Relaxed structures from a DFT study of SiCl2 adsorbed on Si-terminated MnP-type RhSi(011) (axes b < a < c)

They can include metastable forms and reference structures, such as a clean host or a free molecule. Learned potentials proposed many of the starting structures, and made any amorphous part.

A slab (Cl2Rh48Si49), relaxed in rev-vdW-DF2 with the first 48 atoms held:
99
Lattice="13.2151 0 0 -5.5688 11.9845 0 0 0 22.5" pbc="T T F"
Si 12.645 1.027 6
Si 5.431 1.414 6
Si 7.949 4.023 6
Si 0.735 4.41 6
Si 3.253 7.019 6
Si 9.255 7.406 6
Si -1.443 10.016 6
Si 4.559 10.403 6
Rh 10.353 0.718 6.726
Rh 1.421 2.201 6.726
Rh 5.657 3.714 6.726
Rh 9.94 5.197 6.726
Rh 0.961 6.71 6.726
Rh 5.244 8.194 6.726
Rh -3.735 9.707 6.726
Rh 0.548 11.19 6.726
Rh 3.475 0.243 6.992
Rh 7.711 1.756 6.992
Rh -1.221 3.239 6.992
Rh 3.015 4.752 6.992
Rh 7.298 6.235 6.992
Rh -1.681 7.748 6.992
Rh 2.602 9.231 6.992
Rh 6.838 10.744 6.992
Si 3.701 2.543 7.718
Si 9.702 2.93 7.718
Si -0.995 5.539 7.718
Si 5.006 5.926 7.718
Si 7.524 8.535 7.718
Si 0.31 8.922 7.718
Si 2.828 11.531 7.718
Si -4.386 11.918 7.718
Si 0.161 2.173 8.795
Si 6.162 2.559 8.795
Si 8.68 5.169 8.795
Si 1.466 5.556 8.795
Si 3.984 8.165 8.795
Si -3.23 8.552 8.795
Si -0.712 11.161 8.795
Si 5.289 11.548 8.795
Rh 6.848 0.35 9.521
Rh 11.084 1.863 9.521
Rh 2.152 3.346 9.521
Rh 6.388 4.859 9.521
Rh -2.544 6.343 9.521
Rh 1.692 7.856 9.521
Rh 5.975 9.339 9.521
Rh -3.004 10.852 9.521
Rh 4.229 1.401 9.728
Rh 8.44 2.915 9.728
Rh 3.747 5.915 9.738
Rh 8.045 7.392 9.737
Rh -0.956 8.91 9.735
Rh 3.353 10.387 9.739
Rh -0.49 4.384 9.77
Rh 7.592 11.932 9.782
Si 1.958 1.094 10.445
Si 9.111 0.709 10.471
Si 4.435 3.709 10.491
Si 10.423 4.091 10.47
Si -0.271 6.71 10.485
Si 5.756 7.075 10.486
Si 8.242 9.694 10.508
Si 1.054 10.072 10.481
Si 11.681 0.759 11.625
Si 0.942 3.48 11.62
Si 5.595 0.463 11.662
Si 7.021 3.798 11.664
Si 9.447 6.464 11.66
Si 2.319 6.792 11.665
Si 4.755 9.445 11.665
Si -2.4 9.784 11.666
Rh 3.276 0.18 12.243
Rh 7.69 1.579 12.258
Rh 3.016 4.578 12.282
Rh 7.155 6.16 12.272
Rh -1.681 7.582 12.285
Rh 2.441 9.163 12.27
Rh 6.83 10.56 12.317
Rh -1.334 3.105 12.41
Rh 5.015 2.644 12.51
Rh 9.268 4.15 12.516
Rh 0.314 5.633 12.493
Rh 4.544 7.152 12.502
Rh 8.839 8.632 12.528
Rh -0.172 10.159 12.495
Rh 4.127 11.624 12.486
Rh 0.669 1.152 12.604
Si 9.883 1.929 13.043
Si 2.723 2.346 13.029
Si 5.251 4.947 13.05
Si 0.55 7.948 13.039
Si 1.819 11.334 13.042
Si -1.99 5.367 13.053
Si 6.53 8.328 13.068
Si -4.157 10.926 13.097
Si -0.398 2.257 14.371
Cl 0.652 3.534 15.648
Cl 11.615 1.183 15.717

A slab (Cl2Rh48Si49), relaxed in rev-vdW-DF2 with the first 48 atoms held:
99
Lattice="13.2151 0 0 -5.5688 11.9845 0 0 0 22.5" pbc="T T F"
Si 12.645 1.027 6
Si 5.431 1.414 6
Si 7.949 4.023 6
Si 0.735 4.41 6
Si 3.253 7.019 6
Si 9.255 7.406 6
Si -1.443 10.016 6
Si 4.559 10.403 6
Rh 10.353 0.718 6.726
Rh 1.421 2.201 6.726
Rh 5.657 3.714 6.726
Rh 9.94 5.197 6.726
Rh 0.961 6.71 6.726
Rh 5.244 8.194 6.726
Rh -3.735 9.707 6.726
Rh 0.548 11.19 6.726
Rh 3.475 0.243 6.992
Rh 7.711 1.756 6.992
Rh -1.221 3.239 6.992
Rh 3.015 4.752 6.992
Rh 7.298 6.235 6.992
Rh -1.681 7.748 6.992
Rh 2.602 9.231 6.992
Rh 6.838 10.744 6.992
Si 3.701 2.543 7.718
Si 9.702 2.93 7.718
Si -0.995 5.539 7.718
Si 5.006 5.926 7.718
Si 7.524 8.535 7.718
Si 0.31 8.922 7.718
Si 2.828 11.531 7.718
Si -4.386 11.918 7.718
Si 0.161 2.173 8.795
Si 6.162 2.559 8.795
Si 8.68 5.169 8.795
Si 1.466 5.556 8.795
Si 3.984 8.165 8.795
Si -3.23 8.552 8.795
Si -0.712 11.161 8.795
Si 5.289 11.548 8.795
Rh 6.848 0.35 9.521
Rh 11.084 1.863 9.521
Rh 2.152 3.346 9.521
Rh 6.388 4.859 9.521
Rh -2.544 6.343 9.521
Rh 1.692 7.856 9.521
Rh 5.975 9.339 9.521
Rh -3.004 10.852 9.521
Rh 4.221 1.392 9.725
Rh 8.444 2.921 9.738
Rh -0.474 4.394 9.736
Rh 3.747 5.91 9.731
Rh 8.051 7.391 9.733
Rh 3.349 10.382 9.726
Rh 7.572 11.911 9.735
Rh -0.947 8.911 9.783
Si 9.127 0.705 10.483
Si 1.931 1.087 10.494
Si 4.43 3.7 10.481
Si 10.452 4.083 10.481
Si -0.268 6.691 10.487
Si 5.756 7.074 10.485
Si 8.24 9.701 10.473
Si 1.064 10.08 10.479
Si 2.336 6.773 11.628
Si -2.408 9.823 11.602
Si 5.615 0.446 11.668
Si 11.714 0.785 11.673
Si 0.923 3.464 11.666
Si 7.011 3.792 11.666
Si 9.459 6.455 11.658
Si 4.751 9.455 11.658
Rh 2.433 9.17 12.239
Rh 3.333 0.182 12.263
Rh 7.701 1.567 12.266
Rh -1.375 3.165 12.266
Rh 3.011 4.578 12.268
Rh 7.146 6.167 12.271
Rh 6.849 10.556 12.272
Rh 0.722 1.159 12.517
Rh 5.016 2.641 12.495
Rh 9.242 4.159 12.498
Rh 0.297 5.66 12.518
Rh 4.542 7.165 12.504
Rh -1.741 7.617 12.471
Rh 8.85 8.629 12.476
Rh 4.134 11.621 12.505
Rh -0.21 10.106 12.651
Si 9.934 1.943 13.033
Si 5.246 4.947 13.04
Si 2.713 2.34 13.057
Si -1.994 5.323 13.1
Si 0.662 7.903 13.073
Si 6.544 8.342 13.055
Si -4.147 10.943 13.124
Si 1.819 11.325 13.082
Si -1.648 9.116 14.282
Cl -3.336 10.282 15.306
Cl -0.875 8.373 16.091
